Relaxed structures from a DFT study of these cases:
- tricarbonyl(trimethylenemethane)ruthenium adsorbed on a full inhibitor layer of butanoic acid (bound by nPrCOOH + NH2* → C4H7O2* + NH3; 4.3 per nm²) on amorphous Si3N4 with 4.3 NH2 and 4.3 NH per nm²
- the reaction [C4H7O2]* + Ru(tmm)(CO)3 → [C4H7O2]Ru(tmm)(CO)2* + CO (Ru(tmm)(CO)3 = tricarbonyl(trimethylenemethane)ruthenium) at a full inhibitor layer of butanoic acid (bound by nPrCOOH + NH2* → C4H7O2* + NH3; 4.3 per nm²) on amorphous Si3N4 with 4.3 NH2 and 4.3 NH per nm²
- the reaction N-H* + Ru(tmm)(CO)3 → N-Ru(CO)3(tmm·H)* (Ru(tmm)(CO)3 = tricarbonyl(trimethylenemethane)ruthenium) at a full inhibitor layer of butanoic acid (bound by nPrCOOH + NH2* → C4H7O2* + NH3; 4.3 per nm²) on amorphous Si3N4 with 4.3 NH2 and 4.3 NH per nm²
- the reaction Ru(tmm)(CO)3 → Ru(tmm)(CO)2* + CO (Ru(tmm)(CO)3 = tricarbonyl(trimethylenemethane)ruthenium) at a full inhibitor layer of butanoic acid (bound by nPrCOOH + NH2* → C4H7O2* + NH3; 4.3 per nm²) on amorphous Si3N4 with 4.3 NH2 and 4.3 NH per nm²
- tricarbonyl(trimethylenemethane)ruthenium adsorbed on a full inhibitor layer of butanoic acid (bound by nPrCOOH + NH2* → C4H7O2* + NH3; 4.3 per nm²), less one molecule per cell, on amorphous Si3N4 with 4.3 NH2 and 4.3 NH per nm²
- the reaction Ru(tmm)(CO)3 → Ru(tmm)(CO)2* + CO (Ru(tmm)(CO)3 = tricarbonyl(trimethylenemethane)ruthenium) at a full inhibitor layer of butanoic acid (bound by nPrCOOH + NH2* → C4H7O2* + NH3; 4.3 per nm²), less one molecule per cell, on amorphous Si3N4 with 4.3 NH2 and 4.3 NH per nm²
- the reaction [C4H7O2]* + Ru(tmm)(CO)3 → [C4H7O2]Ru(tmm)(CO)2* + CO (Ru(tmm)(CO)3 = tricarbonyl(trimethylenemethane)ruthenium) at a full inhibitor layer of butanoic acid (bound by nPrCOOH + NH2* → C4H7O2* + NH3; 4.3 per nm²), less one molecule per cell, on amorphous Si3N4 with 4.3 NH2 and 4.3 NH per nm²
- the reaction N-H* + Ru(tmm)(CO)3 → N-Ru(CO)3(tmm·H)* (Ru(tmm)(CO)3 = tricarbonyl(trimethylenemethane)ruthenium) at a full inhibitor layer of butanoic acid (bound by nPrCOOH + NH2* → C4H7O2* + NH3; 4.3 per nm²), less one molecule per cell, on amorphous Si3N4 with 4.3 NH2 and 4.3 NH per nm²

They can include metastable forms and reference structures, such as a clean host or a free molecule. Learned potentials proposed many of the starting structures, and made any amorphous part.

A slab (C23H54N42O11RuSi31), relaxed in r2SCAN+rVV10 with the first 39 atoms held:
162
Lattice="10.7284 0 0 0.5929 10.8538 0 0 0 30" pbc="T T F"
H 2.188 4.547 6
H 5.754 2.33 6.18
H 10.494 4.261 6.169
H 3.997 7.335 6.398
H 6.981 8.052 6.417
H 3.483 2.948 6.589
H 6.258 10.457 6.727
H 5.228 4.859 6.786
Si 1.007 4.577 6.898
H 1.956 8.568 7.009
H 10.335 1.802 7.178
N 3.734 6.919 7.282
Si 5.192 1.868 7.478
N 3.711 2.662 7.536
N 8.811 6.255 7.483
H 2.967 10.382 7.474
N 5.474 0.144 7.553
H 8.732 0.884 7.606
H 11.187 8.916 7.608
N 0.959 6.191 7.706
Si 7.428 7.49 7.714
N 8.138 0.096 7.828
Si 4.791 5.75 7.882
Si 2.231 7.385 7.867
N 10.335 8.554 8.019
N 1.193 3.546 8.275
Si 10.277 6.88 8.401
N 3.258 10.443 8.433
Si 10.619 2.415 8.501
N 6.178 6.616 8.522
Si 6.697 0.455 8.707
N 6.376 2.136 8.839
Si 2.889 3.427 8.774
Si 9.291 9.658 8.783
Si 8.696 4.95 8.914
N 7.897 8.588 8.904
N 9.094 3.269 8.985
N 3.942 4.813 9.137
N 2.371 7.853 9.543
Si 2.272 0.801 9.613
N 0.553 1.142 9.552
Si 3.48 9.261 9.634
Si 7.494 3.033 9.831
N 9.805 5.957 9.779
N 7.265 4.738 9.873
N 3.09 2.27 10.005
N 4.98 8.643 10.023
Si 6.639 8.92 10.038
Si 6.42 6.195 10.216
N 7.1 10.535 10.347
N 9.642 10.55 10.298
Si 3.922 5.089 10.828
N 3.438 10.568 10.805
Si 10.533 0.261 10.879
Si 1.952 7.075 11.113
N 7.02 7.593 11.097
N 5.003 6.284 11.232
N 2.299 5.343 11.294
Si 10.027 5.741 11.439
N 7.766 2.467 11.457
Si 8.433 10.348 11.5
Si 3.665 2.454 11.632
N 4.65 3.8 11.647
Si 4.696 7.934 11.624
N 0.973 9.667 11.567
N 10.517 4.101 11.8
N 11.093 7.054 11.755
N 3.031 7.997 12.143
N 4.756 1.263 12.229
N 10.492 1.352 12.248
Si 9.43 2.767 12.301
Si 1.432 4.235 12.335
N 8.954 8.867 12.308
Si 4.387 10.697 12.257
N 8.652 5.965 12.421
Si 10.63 8.583 12.423
Si 6.465 1.742 12.503
Si 7.955 7.498 12.491
N 2.225 2.706 12.584
H 4.909 4.117 12.577
N 5.278 9.258 12.618
Si 2.132 9.372 12.828
N 7.416 0.4 12.901
Si 1.274 1.382 13.191
H 8.613 5.348 13.228
N 2.945 10.838 13.303
H 5.436 9.069 13.599
O 6.213 2.827 13.785
N 0.844 8.87 13.842
H 7.939 10.718 13.757
N 9.036 3.205 13.921
O 1.216 4.922 13.86
O 7.174 7.531 14.01
H 9.844 3.601 14.394
O 3.355 5.32 14.414
H 8.735 2.429 14.503
O 0.722 1.793 14.685
C 2.173 5.397 14.676
H 0.839 8.311 14.677
O 9.248 7.401 14.841
C 8.05 7.416 15.038
C 6.413 2.776 15.086
H 5.853 4.832 15.149
H 3.518 7.889 15.29
C 6.495 10.162 15.461
O 6.805 1.749 15.644
H 0.71 6.574 15.651
O 5.398 10.305 15.694
H 3.23 1.507 15.772
C 6.123 4.03 15.836
C 1.219 2.05 15.911
C 1.577 5.967 15.931
H 2.165 0.162 16.024
H 2.268 8.757 16.201
H 7.063 4.288 16.338
H 6.454 6.823 16.291
C 3.071 8.021 16.281
C 2.358 1.184 16.355
H 4.058 3.976 16.431
C 7.438 7.283 16.396
O 10.562 10.455 16.392
H 1.142 5.106 16.454
O 0.725 2.929 16.571
C 9.1 0.255 16.77
H 8.763 5.653 16.833
C 2.56 6.696 16.83
H 7.263 8.299 16.764
C 5.031 3.799 16.895
H 3.834 8.445 16.938
H 3.404 6.033 17.014
H 5.06 2.752 17.201
H 10.086 7.815 17.162
C 8.351 6.518 17.358
Ru 7.785 1.256 17.683
C 2.629 1.26 17.849
H 2.081 6.863 17.799
C 8.774 2.83 17.948
H 5.252 5.733 17.875
C 9.498 7.333 17.942
H 3.581 0.757 18.045
H 2.755 2.306 18.141
C 5.218 4.672 18.127
H 7.74 6.122 18.172
H 6.043 10.455 18.199
O 9.353 3.725 18.384
H 1.98 10.425 18.41
H 0.58 1.136 18.547
H 10.157 6.684 18.522
H 7.546 9.438 18.486
C 7.086 10.417 18.491
H 6.153 4.417 18.627
H 9.132 8.113 18.614
C 1.53 0.619 18.688
H 4.402 4.529 18.838
H 5.328 1.895 19.117
C 6.965 0.521 19.434
C 6.376 1.813 19.378
C 8.394 0.524 19.607
H 9.518 10.434 19.567
H 1.779 0.656 19.75
H 6.764 2.586 20.03
H 8.836 1.274 20.253

A slab (C22H54N42O10RuSi31), relaxed in r2SCAN+rVV10 with the first 39 atoms held:
160
Lattice="10.7284 0 0 0.5929 10.8538 0 0 0 30" pbc="T T F"
H 2.188 4.547 6
H 5.754 2.33 6.18
H 10.494 4.261 6.169
H 3.997 7.335 6.398
H 6.981 8.052 6.417
H 3.483 2.948 6.589
H 6.258 10.457 6.727
H 5.228 4.859 6.786
Si 1.007 4.577 6.898
H 1.956 8.568 7.009
H 10.335 1.802 7.178
N 3.734 6.919 7.282
Si 5.192 1.868 7.478
N 3.711 2.662 7.536
N 8.811 6.255 7.483
H 2.967 10.382 7.474
N 5.474 0.144 7.553
H 8.732 0.884 7.606
H 11.187 8.916 7.608
N 0.959 6.191 7.706
Si 7.428 7.49 7.714
N 8.138 0.096 7.828
Si 4.791 5.75 7.882
Si 2.231 7.385 7.867
N 10.335 8.554 8.019
N 1.193 3.546 8.275
Si 10.277 6.88 8.401
N 3.258 10.443 8.433
Si 10.619 2.415 8.501
N 6.178 6.616 8.522
Si 6.697 0.455 8.707
N 6.376 2.136 8.839
Si 2.889 3.427 8.774
Si 9.291 9.658 8.783
Si 8.696 4.95 8.914
N 7.897 8.588 8.904
N 9.094 3.269 8.985
N 3.942 4.813 9.137
N 2.371 7.853 9.543
Si 2.27 0.799 9.613
N 0.55 1.144 9.558
Si 3.481 9.26 9.635
Si 7.497 3.031 9.828
N 9.803 5.959 9.78
N 7.266 4.737 9.876
N 3.089 2.267 10
N 4.98 8.642 10.03
Si 6.639 8.92 10.039
Si 6.419 6.194 10.217
N 7.102 10.535 10.348
N 9.644 10.547 10.304
Si 3.919 5.091 10.827
N 3.435 10.566 10.804
Si 10.534 0.262 10.885
Si 1.953 7.073 11.112
N 7.024 7.592 11.097
N 5.004 6.284 11.235
N 2.294 5.341 11.29
N 7.772 2.451 11.447
Si 10.023 5.741 11.441
Si 8.433 10.349 11.506
Si 3.656 2.454 11.627
N 4.644 3.798 11.637
Si 4.7 7.934 11.634
N 0.978 9.667 11.565
N 10.508 4.098 11.797
N 11.093 7.055 11.753
N 3.033 7.995 12.143
N 4.749 1.264 12.22
N 10.489 1.347 12.264
Si 9.427 2.762 12.301
Si 1.425 4.229 12.331
N 8.959 8.869 12.32
Si 4.386 10.698 12.254
N 8.651 5.967 12.432
Si 10.635 8.585 12.417
Si 6.453 1.743 12.482
Si 7.956 7.501 12.492
N 2.215 2.7 12.574
H 4.909 4.111 12.567
N 5.28 9.266 12.623
Si 2.137 9.37 12.826
N 7.398 0.401 12.907
Si 1.272 1.381 13.204
H 8.642 5.377 13.258
N 2.948 10.837 13.301
H 5.504 9.109 13.599
O 6.222 2.88 13.715
O 1.201 4.92 13.848
N 0.846 8.87 13.84
H 7.889 10.717 13.756
N 9.042 3.187 13.927
O 7.158 7.593 13.993
H 9.848 3.581 14.403
O 3.351 5.255 14.384
H 8.71 2.421 14.504
O 0.8 1.758 14.739
C 2.175 5.38 14.652
H 0.834 8.316 14.678
O 9.174 7.288 14.925
C 6.272 2.773 15.027
H 5.839 4.856 15.07
C 7.988 7.489 15.064
H 3.981 7.453 15.26
H 0.758 6.654 15.541
O 6.481 1.689 15.574
H 2.756 8.654 15.685
C 6.076 4.053 15.768
H 2.864 0.269 15.863
C 1.5 1.845 15.906
C 1.593 6.031 15.872
C 3.394 7.863 16.084
O 10.041 10.229 16.06
H 7.05 4.273 16.224
H 1.825 10.622 16.199
H 6.277 7.305 16.28
O 1.669 2.911 16.434
H 4.033 4.103 16.42
H 1.115 5.217 16.427
C 7.301 7.673 16.378
C 1.975 0.529 16.45
H 7.217 8.76 16.523
C 8.713 0.111 16.555
C 2.576 6.771 16.767
H 4.077 8.335 16.796
C 5.011 3.917 16.862
H 5.008 2.885 17.213
H 3.25 6.041 17.212
H 10.07 7.611 17.155
H 8.184 5.962 17.328
Ru 7.599 1.255 17.542
C 8.731 2.75 17.456
O 9.457 3.646 17.519
C 8.021 7.018 17.559
H 2.008 7.204 17.597
H 5.285 5.893 17.721
C 2.278 0.559 17.941
C 5.272 4.847 18.035
C 9.346 7.65 17.966
H 2.952 1.394 18.153
H 9.219 8.697 18.241
H 3.403 10.494 18.203
H 5.792 10.685 18.215
H 7.335 7.038 18.411
H 6.24 4.627 18.49
H 7.213 9.556 18.521
C 6.835 10.569 18.494
H 0.477 1.599 18.556
H 0.935 10.693 18.586
C 1.016 0.677 18.784
H 4.503 4.742 18.803
H 9.762 7.123 18.827
H 5.282 2.155 19.083
C 6.332 2.001 19.297
C 6.824 0.674 19.376
C 8.259 0.588 19.477
H 9.314 10.462 19.48
H 1.247 0.678 19.851
H 6.817 2.769 19.886
H 8.78 1.34 20.059
